Relaxed structures from a DFT study of an O vacancy in amorphous Ga-Zn oxide (Ga:Zn = 2:1)

They can include metastable forms and reference structures, such as a clean host or a free molecule. Learned potentials proposed many of the starting structures, and made any amorphous part.

A periodic cell (Ga48O95Zn24, charge +2), relaxed in HSE06:
167
Lattice="12.9388 0 0 0 12.9388 0 0 0 12.9388" pbc="T T T"
O 7.591 1.359 0.037
Zn 0.387 2.996 0.031
O 3.817 5.338 0.11
O 1.202 8.811 0.166
Ga 9.373 1.125 0.327
Ga 5.445 4.445 0.273
O 4.248 8.317 0.312
O 9.88 12.339 0.269
Zn 3.866 12.721 0.504
O 8.925 4.949 0.576
Ga 5.204 9.758 0.922
O 6.937 9.133 0.987
Zn 10.451 3.766 1.059
O 11.636 10.149 1.089
O 6.061 5.952 1.188
Ga 10.002 6.332 1.195
Ga 1.011 7.331 1.224
O 5.367 2.94 1.277
Ga 4.345 6.796 1.325
Ga 6.397 1.431 1.437
O 1.953 12.474 1.352
O 10.38 1.96 1.632
Ga 10.658 11.623 1.712
O 5.172 0.142 1.793
O 9.719 8.012 1.837
O 0.352 2.642 1.952
O 2.574 7.045 2.115
O 12.168 12.622 2.184
O 12.506 7.415 2.328
Ga 11.337 8.781 2.288
O 10.69 5.136 2.448
Zn 7.886 8.233 2.394
Ga 11.935 1.486 2.526
O 4.83 9.815 2.703
Ga 0.913 11.96 2.774
O 3.025 4.121 2.851
Zn 6.454 5.5 3.041
O 9.315 11.47 2.974
O 7.423 1.317 3.053
Zn 4.545 3.04 3.204
Ga 1.303 3.576 3.228
O 1.14 10.119 3.156
O 4.732 6.57 3.342
Zn 3.055 10.045 3.285
Ga 2.742 5.841 3.521
O 8.139 6.36 3.598
O 0.917 5.289 3.724
Ga 8.042 12.627 3.743
Zn 4.809 12.801 3.718
O 6.125 3.909 3.944
Ga 9.472 5.064 3.861
O 11.338 9.523 3.978
Zn 12.342 6.371 4.074
O 7.596 9.11 4.104
Ga 5.944 10.031 4.204
O 11.92 1.702 4.327
O 6.5 11.764 4.252
O 8.957 3.406 4.449
Zn 9.486 10.109 4.411
O 3.471 11.551 4.383
O 1.003 12.684 4.438
O 4.659 1.601 4.47
Ga 7.201 2.59 4.486
Ga 0.165 9.461 4.65
O 1.479 2.825 4.895
O 10.71 5.838 5.013
O 9.015 0.448 5.115
Zn 10.225 2.024 5.101
Ga 4.718 7.186 5.086
Zn 7.74 7.505 5.232
O 0.399 7.724 5.239
Ga 0.556 1.273 5.332
O 3.041 6.398 5.309
O 4.828 9.016 5.33
Ga 2.27 11.724 5.757
O 0.901 10.427 6.022
Zn 3.825 1.701 6.141
O 6.174 6.698 6.064
O 9.156 10.726 6.165
O 7.149 2.304 6.345
Ga 1.601 6.863 6.371
O 9.194 7.929 6.527
O 2.066 0.491 6.61
Ga 1.337 3.655 6.594
Ga 9.906 6.233 6.565
Ga 9.145 12.481 6.687
O 8.358 5.207 6.787
Zn 8.66 3.363 6.897
O 0.152 2.204 7.015
O 10.304 2.531 6.99
O 3.066 3.254 7.049
O 0.596 5.346 7.001
Zn 4.138 9.246 7.198
O 3.417 11.011 7.18
Ga 6.727 5.753 7.535
Ga 9.184 9.492 7.52
O 4.868 0.811 7.619
O 2.384 8.064 7.567
O 10.703 12.829 7.583
Zn 0.975 9.408 7.653
Ga 6.629 1.285 7.788
O 7.633 12.639 7.768
Ga 11.526 1.608 7.969
O 10.67 5.698 8.128
O 5.707 4.469 8.3
Ga 4.107 12.244 8.346
Ga 1.495 0.81 8.373
Ga 12.472 6.036 8.449
O 12.732 7.816 8.357
Ga 3.884 4.068 8.48
O 7.672 9.768 8.52
O 10.641 10.062 8.49
O 2.845 5.512 8.571
O 4.809 8.032 8.557
Ga 11.643 11.685 8.794
O 12.753 0.307 8.883
O 7.576 6.693 8.91
Ga 3.278 7.169 9.093
O 0.164 10.426 9.082
Ga 7.241 11.434 9.152
Zn 6.562 8.315 9.289
O 7.159 2.035 9.41
O 1.73 2.322 9.398
Ga 9.306 6.249 9.358
O 2.627 12.645 9.363
Ga 11.761 8.927 9.45
O 5.383 11.466 9.46
O 11.594 2.443 9.733
O 10.27 7.692 9.89
Zn 0.37 3.465 10.03
Zn 6.169 3.557 10.034
O 4.219 3.176 10.126
O 12.687 5.302 10.134
Zn 1.711 11.09 10.143
O 9.138 4.866 10.55
O 3.15 9.84 10.549
O 11.006 12.16 10.487
O 7.921 12.117 10.672
Ga 11.547 0.895 10.907
Zn 7.834 1.063 10.92
Ga 2.85 2.252 10.886
Zn 10.335 3.458 10.864
O 2.711 6.945 10.858
Ga 4.828 10.448 10.933
O 6.217 9.216 11.002
O 11.822 9.101 11.3
O 9.858 1.671 11.545
Zn 9.524 11.412 11.478
O 1.755 3.674 11.674
O 6.513 4.454 11.709
Ga 10.164 8.166 11.669
Ga 2.424 5.437 11.886
Ga 12.27 5.673 11.917
O 8.332 7.213 11.945
O 0.75 11.406 11.854
Ga 8.039 5.406 11.984
Zn 2.789 8.575 11.962
O 9.151 9.636 12.027
O 2.82 0.883 12.109
O 12.838 1.224 12.203
Ga 7.509 8.851 12.224
O 11.659 3.986 12.412
O 11.043 6.815 12.649
Ga 12.831 9.959 12.553
Ga 1.229 0.028 12.656
O 4.745 11.092 12.676
O 0.881 5.96 12.87

A periodic cell (Ga48O95Zn24, charge +2), relaxed in r2SCAN:
167
Lattice="12.9388 0 0 0 12.9388 0 0 0 12.9388" pbc="T T T"
O 7.581 1.36 0.01
Zn 0.355 3.008 0.022
O 3.774 5.343 0.113
Ga 5.387 4.409 0.243
O 1.25 8.832 0.194
Ga 9.372 1.154 0.319
O 4.303 8.322 0.28
O 9.836 12.345 0.286
Zn 3.814 12.774 0.498
O 8.826 4.978 0.682
O 6.933 9.527 0.857
Ga 5.128 9.847 0.897
Zn 10.425 3.843 1.056
O 6.063 5.918 1.119
O 11.672 10.155 1.082
O 5.31 2.877 1.222
Ga 1.029 7.339 1.242
Ga 4.375 6.804 1.319
Ga 6.382 1.389 1.406
Ga 9.78 6.402 1.411
O 1.899 12.496 1.359
O 10.368 2.01 1.618
Ga 10.646 11.594 1.691
O 5.153 0.091 1.78
O 0.358 2.629 1.935
O 9.694 8.161 1.931
O 2.602 7.063 2.123
Zn 8.173 9.322 2.237
O 12.102 12.616 2.235
Ga 11.392 8.792 2.299
O 12.549 7.429 2.381
Ga 11.914 1.508 2.508
O 10.709 5.158 2.484
O 4.806 9.795 2.693
O 3.029 4.098 2.826
Ga 0.873 11.947 2.781
Zn 6.577 5.526 2.948
O 9.195 11.213 2.864
O 7.434 1.23 3.012
Zn 4.572 3.069 3.157
Ga 1.305 3.557 3.223
O 1.14 10.105 3.157
O 4.772 6.522 3.315
Zn 3.046 10.04 3.291
Ga 2.766 5.824 3.506
O 8.283 6.205 3.578
O 0.934 5.275 3.723
Ga 8.015 12.527 3.715
Zn 4.802 12.803 3.711
O 6.181 3.91 3.832
Ga 9.537 4.905 3.935
O 11.384 9.556 3.993
Zn 12.328 6.317 4.07
O 7.588 9.133 4.08
Ga 5.905 9.987 4.222
O 6.457 11.73 4.249
O 11.934 1.74 4.314
O 3.464 11.573 4.373
O 4.824 1.634 4.468
Ga 7.097 2.5 4.455
O 8.937 3.268 4.482
Zn 9.586 10.035 4.529
O 0.972 12.65 4.458
Ga 0.203 9.427 4.669
O 1.513 2.797 4.892
O 9.1 0.273 5.033
Zn 7.822 7.438 5.03
Zn 10.215 1.901 5.079
O 10.784 5.689 5.088
Ga 4.75 7.15 5.059
O 0.396 7.684 5.242
Ga 0.553 1.261 5.327
O 3.067 6.356 5.309
O 4.755 8.991 5.31
Ga 2.27 11.711 5.768
O 6.248 6.714 5.997
O 0.92 10.397 6.048
Zn 3.864 1.709 6.104
O 9.127 10.677 6.209
O 7.154 2.224 6.312
Ga 1.608 6.823 6.36
O 9.232 7.915 6.447
O 2.087 0.49 6.607
Ga 1.346 3.639 6.599
Ga 9.912 6.205 6.576
Ga 9.155 12.442 6.694
Zn 8.658 3.336 6.786
O 8.365 5.175 6.769
O 0.153 2.178 7.019
O 10.255 2.418 6.968
O 3.085 3.238 7.033
O 0.588 5.32 7.017
Zn 4.106 9.21 7.196
O 3.424 10.99 7.173
Ga 6.738 5.76 7.491
Ga 9.163 9.418 7.543
O 4.868 0.812 7.592
O 2.365 8.032 7.572
O 10.738 12.776 7.558
Zn 0.95 9.365 7.677
Ga 6.636 1.264 7.789
O 7.644 12.616 7.77
Ga 11.516 1.59 7.971
O 10.651 5.668 8.163
O 5.713 4.471 8.271
Ga 4.092 12.253 8.322
Ga 1.478 0.831 8.368
O 12.696 7.805 8.361
Ga 3.892 4.055 8.477
Ga 12.459 6.018 8.477
O 4.801 7.96 8.511
O 7.645 9.726 8.526
O 10.6 10.024 8.538
O 2.81 5.47 8.608
Ga 11.634 11.651 8.803
O 12.741 0.308 8.935
O 7.584 6.692 8.884
Ga 3.254 7.144 9.097
O 0.142 10.404 9.095
Ga 7.233 11.403 9.152
Zn 6.528 8.28 9.272
O 7.166 2.026 9.401
O 1.704 2.354 9.39
Ga 9.291 6.217 9.395
O 5.369 11.486 9.44
O 2.615 12.653 9.354
Ga 11.727 8.887 9.492
O 11.573 2.472 9.718
Zn 0.348 3.505 10.044
Zn 6.194 3.563 10.013
O 10.252 7.654 9.961
O 4.234 3.151 10.117
Zn 1.701 11.089 10.116
O 12.649 5.335 10.193
O 3.117 9.797 10.476
O 10.992 12.146 10.493
O 9.108 4.885 10.642
O 7.9 12.092 10.682
Ga 11.552 0.895 10.869
Zn 7.83 1.048 10.909
Ga 2.835 2.27 10.877
Zn 10.298 3.457 10.866
O 2.681 6.956 10.864
O 6.167 9.237 10.946
Ga 4.772 10.467 10.891
O 11.841 9.029 11.344
O 9.845 1.655 11.518
Zn 9.52 11.414 11.477
O 1.729 3.679 11.676
O 6.482 4.444 11.694
Ga 10.141 8.134 11.748
O 0.746 11.408 11.828
Ga 2.372 5.45 11.89
Ga 12.175 5.712 11.99
O 8.255 7.253 12
Zn 2.809 8.579 11.958
O 2.781 0.904 12.108
Ga 7.969 5.44 12.066
O 9.164 9.647 12.054
O 12.795 1.229 12.21
Ga 7.471 8.925 12.162
O 11.62 3.986 12.419
Ga 12.862 9.947 12.544
Ga 1.193 0.035 12.647
O 4.588 11.126 12.622
O 10.934 6.806 12.805
O 0.834 5.976 12.89

A periodic cell (Ga48O95Zn24, charge +2), relaxed in HSE06:
167
Lattice="12.9388 0 0 0 12.9388 0 0 0 12.9388" pbc="T T T"
O 7.584 1.351 0.022
Zn 0.354 2.999 0.031
O 3.785 5.332 0.109
O 1.241 8.812 0.185
Ga 9.37 1.145 0.323
Ga 5.399 4.407 0.251
O 4.302 8.309 0.289
O 9.837 12.342 0.296
Zn 3.823 12.763 0.489
O 8.843 4.983 0.655
O 6.939 9.492 0.855
Ga 5.139 9.828 0.891
Zn 10.425 3.836 1.061
O 6.054 5.908 1.139
O 11.669 10.15 1.087
O 5.32 2.877 1.222
Ga 1.031 7.328 1.242
Ga 4.372 6.79 1.32
Ga 6.383 1.391 1.414
Ga 9.814 6.399 1.361
O 1.899 12.497 1.351
O 10.376 2.001 1.612
Ga 10.652 11.593 1.695
O 5.158 0.096 1.773
O 0.352 2.633 1.948
O 9.706 8.14 1.923
O 2.603 7.044 2.115
Zn 8.167 9.271 2.241
O 12.108 12.613 2.234
Ga 11.395 8.788 2.302
O 12.553 7.431 2.379
Ga 11.916 1.501 2.513
O 10.694 5.167 2.47
O 4.812 9.799 2.683
O 3.029 4.097 2.843
Ga 0.883 11.954 2.779
O 9.207 11.229 2.874
O 7.435 1.233 3.024
Zn 6.563 5.519 2.972
Zn 4.566 3.044 3.168
Ga 1.307 3.563 3.228
O 1.14 10.113 3.156
O 4.762 6.521 3.325
Zn 3.05 10.036 3.289
Ga 2.769 5.821 3.511
O 8.256 6.203 3.624
O 0.938 5.281 3.713
Ga 8.012 12.529 3.724
Zn 4.789 12.796 3.706
O 6.187 3.879 3.827
Ga 9.545 4.941 3.931
O 11.392 9.541 3.995
Zn 12.357 6.341 4.1
O 7.588 9.141 4.08
Ga 5.905 9.989 4.212
O 6.456 11.728 4.242
O 11.928 1.709 4.315
Ga 7.181 2.533 4.442
O 3.457 11.553 4.375
O 0.988 12.667 4.446
O 4.703 1.608 4.457
O 8.976 3.289 4.473
Zn 9.603 10.068 4.526
Ga 0.212 9.431 4.665
O 1.476 2.814 4.9
O 9.09 0.277 5.043
Zn 10.224 1.901 5.098
O 10.784 5.721 5.085
Ga 4.748 7.146 5.065
Zn 7.81 7.457 5.055
Ga 0.551 1.262 5.328
O 3.066 6.365 5.309
O 0.424 7.698 5.262
O 4.774 8.984 5.305
Ga 2.267 11.717 5.763
O 6.237 6.711 6.012
O 0.908 10.415 6.039
Zn 3.829 1.705 6.118
O 9.142 10.683 6.213
O 7.163 2.228 6.298
Ga 1.631 6.819 6.389
O 9.222 7.915 6.468
O 2.06 0.487 6.612
Ga 1.323 3.636 6.605
Ga 9.907 6.212 6.575
Ga 9.149 12.445 6.7
Zn 8.66 3.334 6.818
O 8.371 5.172 6.782
O 0.135 2.179 7.016
O 10.25 2.409 6.984
O 3.058 3.24 7.046
O 0.584 5.324 7.024
Zn 4.106 9.228 7.18
O 3.429 11.009 7.164
Ga 6.744 5.758 7.494
Ga 9.168 9.428 7.545
O 4.863 0.814 7.597
O 2.363 8.06 7.574
O 10.721 12.773 7.575
Zn 0.929 9.372 7.658
Ga 6.627 1.27 7.775
O 7.634 12.624 7.765
Ga 11.515 1.577 7.976
O 10.649 5.685 8.158
O 5.711 4.476 8.265
Ga 4.093 12.254 8.324
Ga 1.473 0.816 8.376
O 12.7 7.803 8.372
Ga 3.886 4.084 8.456
O 2.845 5.529 8.516
Ga 12.453 6.022 8.475
O 4.797 8.007 8.522
O 7.653 9.744 8.523
O 10.606 10.022 8.536
Ga 11.629 11.651 8.812
O 12.735 0.3 8.92
O 7.585 6.692 8.883
Ga 3.263 7.174 9.093
O 0.138 10.405 9.093
Ga 7.225 11.414 9.146
Zn 6.535 8.292 9.261
O 2.612 12.641 9.349
O 7.137 2.022 9.399
O 1.691 2.335 9.398
Ga 9.292 6.225 9.392
O 5.366 11.482 9.443
Ga 11.735 8.893 9.49
O 11.565 2.452 9.725
Zn 6.164 3.564 10.011
O 10.257 7.657 9.953
O 4.2 3.193 10.107
Zn 0.333 3.484 10.052
Zn 1.701 11.078 10.124
O 12.646 5.324 10.182
O 3.123 9.794 10.495
O 10.994 12.148 10.499
O 9.111 4.883 10.623
O 7.902 12.1 10.667
Ga 11.539 0.892 10.884
Zn 7.815 1.051 10.911
Ga 2.827 2.277 10.872
Zn 10.301 3.454 10.871
O 2.696 6.929 10.853
O 6.176 9.233 10.949
Ga 4.779 10.457 10.892
O 11.84 9.039 11.339
O 9.842 1.655 11.53
Zn 9.508 11.419 11.483
O 1.724 3.679 11.676
O 6.487 4.441 11.698
Ga 10.148 8.14 11.731
O 0.751 11.398 11.841
Ga 2.381 5.44 11.898
Ga 7.978 5.433 12.045
Ga 12.192 5.703 11.977
O 8.264 7.245 11.991
Zn 2.812 8.557 11.957
O 9.162 9.64 12.04
O 2.785 0.906 12.097
O 12.803 1.221 12.204
Ga 7.478 8.912 12.158
O 11.625 3.987 12.419
Ga 12.862 9.939 12.549
Ga 1.202 0.032 12.639
O 4.607 11.111 12.624
O 10.951 6.807 12.774
O 0.841 5.975 12.881

A periodic cell (Ga48O95Zn24, charge +2), relaxed in r2SCAN:
167
Lattice="12.9388 0 0 0 12.9388 0 0 0 12.9388" pbc="T T T"
O 7.561 1.354 0.028
Zn 0.323 2.971 0.048
O 3.756 5.318 0.158
O 1.248 8.792 0.208
Ga 9.349 1.125 0.339
Ga 5.37 4.385 0.269
O 4.301 8.28 0.284
O 9.798 12.312 0.315
Zn 3.808 12.752 0.491
O 8.807 4.954 0.699
O 6.922 9.514 0.869
Ga 5.112 9.821 0.89
Zn 10.4 3.814 1.075
O 6.065 5.892 1.13
O 11.673 10.122 1.11
O 5.282 2.853 1.244
Ga 1.021 7.315 1.284
O 1.899 12.474 1.343
Ga 6.361 1.371 1.424
Ga 9.764 6.378 1.432
Ga 4.375 6.783 1.356
O 10.358 1.977 1.63
Ga 10.646 11.568 1.702
O 5.148 0.055 1.777
O 9.69 8.143 1.944
O 0.342 2.603 1.958
O 2.601 7.055 2.161
Zn 8.173 9.315 2.243
O 12.108 12.585 2.232
Ga 11.391 8.76 2.334
Ga 11.903 1.472 2.523
O 10.703 5.131 2.485
O 12.565 7.414 2.45
O 4.798 9.761 2.684
Ga 0.886 11.914 2.774
O 3.018 4.088 2.857
O 9.205 11.196 2.893
O 7.421 1.218 3.028
Zn 6.581 5.498 2.961
Zn 4.551 3.041 3.189
Ga 1.292 3.541 3.238
O 1.135 10.068 3.167
O 4.785 6.505 3.323
Zn 3.041 9.982 3.3
Ga 2.746 5.81 3.544
O 8.288 6.187 3.586
O 0.923 5.258 3.738
Ga 8.001 12.508 3.727
Zn 4.766 12.784 3.71
O 6.177 3.876 3.837
Ga 9.565 4.908 3.95
O 11.393 9.495 4.041
O 7.582 9.128 4.08
Zn 12.391 6.35 4.208
Ga 5.896 9.976 4.209
O 6.436 11.72 4.242
O 11.904 1.682 4.33
O 3.445 11.532 4.358
O 0.994 12.651 4.433
O 4.697 1.598 4.477
Ga 7.155 2.511 4.454
O 8.958 3.269 4.494
Zn 9.605 10.027 4.554
Ga 0.231 9.37 4.697
O 1.458 2.779 4.91
Zn 7.824 7.437 5.023
O 9.063 0.271 5.053
Zn 10.203 1.882 5.109
O 10.79 5.702 5.117
Ga 4.754 7.145 5.06
Ga 0.526 1.223 5.338
O 3.089 6.34 5.331
O 4.742 8.986 5.295
O 0.49 7.659 5.36
Ga 2.26 11.705 5.756
O 6.253 6.731 6
O 0.88 10.427 6.048
Zn 3.796 1.71 6.129
O 9.101 10.674 6.22
O 7.129 2.229 6.313
Ga 1.731 6.742 6.54
O 9.218 7.912 6.458
O 2.033 0.474 6.624
Ga 1.262 3.603 6.61
Ga 9.889 6.203 6.597
Ga 9.115 12.439 6.714
Zn 8.632 3.335 6.82
O 8.343 5.169 6.764
O 0.09 2.14 7.027
O 10.198 2.377 7
O 3.006 3.237 7.064
O 0.535 5.281 7.054
O 3.444 11.024 7.142
Zn 4.119 9.247 7.174
Ga 6.728 5.775 7.492
O 4.82 0.842 7.629
O 2.373 8.15 7.607
Zn 0.878 9.361 7.646
Ga 9.149 9.416 7.552
O 10.697 12.748 7.591
Ga 6.595 1.279 7.796
O 7.6 12.627 7.782
Ga 11.472 1.558 7.994
O 10.614 5.648 8.185
O 5.676 4.499 8.257
O 2.87 5.693 8.28
Ga 4.072 12.257 8.332
Ga 1.438 0.792 8.394
Ga 3.836 4.17 8.415
O 12.698 7.774 8.401
Ga 12.417 5.994 8.501
O 4.83 8.032 8.514
O 7.646 9.742 8.547
O 10.59 9.988 8.552
Ga 11.602 11.621 8.831
O 7.58 6.686 8.894
O 12.7 0.283 8.967
Ga 3.267 7.27 9.114
O 0.115 10.38 9.109
Ga 7.204 11.413 9.168
Zn 6.552 8.286 9.284
O 7.084 2.033 9.428
O 1.649 2.323 9.409
Ga 9.273 6.199 9.433
O 2.58 12.607 9.363
Ga 11.721 8.861 9.519
O 5.338 11.47 9.453
O 11.524 2.446 9.735
Zn 6.107 3.586 10.006
O 10.255 7.622 9.996
O 4.113 3.329 10.11
Zn 0.284 3.461 10.078
Zn 1.692 11.022 10.116
O 12.632 5.309 10.215
O 3.103 9.702 10.462
O 10.967 12.11 10.524
O 9.075 4.86 10.665
O 7.874 12.104 10.694
O 2.704 6.873 10.844
Ga 11.527 0.862 10.882
Zn 7.787 1.061 10.926
Ga 2.803 2.296 10.873
Zn 10.261 3.431 10.899
Ga 4.745 10.419 10.884
O 6.161 9.22 10.963
O 11.835 9.011 11.37
O 9.822 1.625 11.539
Zn 9.477 11.401 11.498
O 1.685 3.661 11.701
O 6.451 4.417 11.708
Ga 10.14 8.116 11.779
O 0.76 11.37 11.835
Ga 2.362 5.412 11.933
Ga 12.165 5.688 12.016
O 8.241 7.227 12.018
Zn 2.798 8.508 11.974
O 2.786 0.908 12.09
Ga 7.936 5.415 12.091
O 9.15 9.625 12.066
O 12.786 1.198 12.211
Ga 7.46 8.898 12.181
O 11.6 3.961 12.436
Ga 1.202 0.016 12.627
Ga 12.865 9.921 12.569
O 4.544 11.085 12.611
O 10.929 6.785 12.835
O 0.826 5.965 12.912

A periodic cell (Ga48O95Zn24, charge +2), relaxed in HSE06:
167
Lattice="12.9388 0 0 0 12.9388 0 0 0 12.9388" pbc="T T T"
O 7.569 1.338 0.036
Zn 0.337 2.985 0.045
O 3.769 5.318 0.123
O 1.226 8.798 0.198
Ga 9.355 1.132 0.336
Ga 5.384 4.393 0.265
O 4.287 8.295 0.303
O 9.821 12.327 0.311
Zn 3.808 12.75 0.502
O 8.827 4.97 0.669
O 6.923 9.48 0.869
Ga 5.123 9.815 0.905
Zn 10.409 3.822 1.075
O 11.654 10.136 1.101
O 5.304 2.863 1.236
O 6.039 5.894 1.153
Ga 4.357 6.776 1.335
Ga 1.015 7.315 1.257
Ga 6.368 1.377 1.427
Ga 9.798 6.386 1.374
O 1.884 12.484 1.365
O 10.362 1.987 1.625
Ga 10.637 11.579 1.709
O 5.144 0.081 1.786
O 9.69 8.127 1.937
O 0.337 2.619 1.962
O 2.588 7.031 2.13
O 12.093 12.599 2.248
Ga 11.379 8.774 2.316
Zn 8.151 9.257 2.255
O 12.538 7.418 2.394
Ga 11.901 1.487 2.527
O 10.678 5.154 2.483
O 4.797 9.786 2.697
Ga 0.868 11.939 2.793
O 3.014 4.083 2.858
O 9.193 11.215 2.889
O 7.419 1.218 3.038
Zn 6.549 5.505 2.986
Zn 4.551 3.03 3.181
Ga 1.292 3.549 3.242
O 1.125 10.099 3.169
O 4.747 6.506 3.34
Zn 3.035 10.02 3.303
Ga 2.754 5.808 3.525
O 8.24 6.19 3.638
O 0.923 5.267 3.726
Ga 7.997 12.515 3.737
Zn 4.774 12.783 3.718
O 6.172 3.865 3.841
Ga 9.53 4.929 3.945
O 11.377 9.526 4.009
Zn 12.342 6.327 4.114
O 7.571 9.127 4.094
Ga 5.889 9.976 4.225
O 11.912 1.695 4.33
O 6.441 11.715 4.256
O 3.441 11.54 4.388
O 4.684 1.594 4.47
Ga 7.168 2.52 4.456
O 8.961 3.276 4.486
Zn 9.589 10.055 4.54
O 0.971 12.653 4.46
Ga 0.197 9.416 4.679
O 1.46 2.801 4.915
O 9.075 0.264 5.057
Zn 10.208 1.888 5.113
O 10.769 5.708 5.099
Ga 4.732 7.133 5.079
Zn 7.794 7.444 5.069
Ga 0.535 1.248 5.343
O 3.05 6.351 5.323
O 0.41 7.683 5.277
O 4.756 8.971 5.318
Ga 2.25 11.704 5.776
O 6.22 6.7 6.027
Zn 3.814 1.693 6.132
O 0.893 10.4 6.052
O 9.125 10.67 6.226
O 7.147 2.214 6.311
Ga 1.616 6.804 6.404
O 9.206 7.902 6.481
O 2.042 0.473 6.627
Ga 1.307 3.623 6.62
Ga 9.891 6.199 6.589
Ga 9.134 12.432 6.714
Zn 8.643 3.32 6.835
O 8.354 5.159 6.796
O 0.119 2.166 7.032
O 10.233 2.396 6.999
O 0.569 5.31 7.039
O 3.041 3.226 7.062
Zn 4.089 9.215 7.193
O 3.413 10.996 7.176
Ga 6.728 5.745 7.508
O 4.847 0.801 7.611
O 2.347 8.047 7.588
Ga 9.152 9.415 7.559
O 10.707 12.76 7.589
Zn 0.912 9.358 7.672
Ga 6.611 1.257 7.789
O 7.619 12.61 7.779
Ga 11.499 1.565 7.99
O 10.633 5.672 8.172
O 5.695 4.463 8.28
Ga 4.077 12.241 8.338
Ga 1.456 0.803 8.391
O 12.683 7.79 8.385
Ga 3.871 4.072 8.471
O 2.83 5.517 8.526
Ga 12.437 6.009 8.49
O 4.781 7.995 8.536
O 7.637 9.731 8.537
O 10.59 10.008 8.55
Ga 11.612 11.638 8.826
O 12.718 0.288 8.938
O 7.569 6.679 8.897
Ga 3.248 7.161 9.107
O 0.122 10.392 9.107
Ga 7.209 11.401 9.16
Zn 6.519 8.279 9.275
O 7.122 2.01 9.413
O 1.675 2.322 9.413
Ga 9.276 6.211 9.406
O 2.596 12.627 9.363
Ga 11.718 8.88 9.504
O 5.35 11.468 9.456
O 11.549 2.44 9.739
Zn 6.148 3.55 10.025
O 10.241 7.643 9.967
O 4.184 3.18 10.122
Zn 0.317 3.471 10.066
Zn 1.685 11.064 10.138
O 12.631 5.311 10.196
O 3.107 9.78 10.509
O 10.977 12.134 10.513
O 9.094 4.869 10.637
O 7.885 12.087 10.681
Ga 11.526 0.878 10.896
Zn 7.801 1.038 10.924
Ga 2.811 2.264 10.887
Zn 10.284 3.44 10.885
O 2.681 6.914 10.866
Ga 4.763 10.443 10.905
O 6.16 9.22 10.963
O 11.824 9.026 11.353
O 9.827 1.641 11.543
Zn 9.492 11.406 11.497
O 1.708 3.665 11.691
O 6.472 4.427 11.712
Ga 10.133 8.126 11.745
Ga 2.365 5.426 11.913
O 0.736 11.385 11.855
Ga 12.176 5.69 11.992
O 8.248 7.231 12.006
Zn 2.796 8.542 11.971
O 2.769 0.892 12.111
Ga 7.963 5.42 12.059
O 9.146 9.626 12.053
O 12.788 1.208 12.218
Ga 7.463 8.898 12.171
O 11.609 3.974 12.433
Ga 12.847 9.926 12.563
O 4.591 11.097 12.637
Ga 1.187 0.018 12.653
O 10.936 6.794 12.789
O 0.826 5.962 12.896
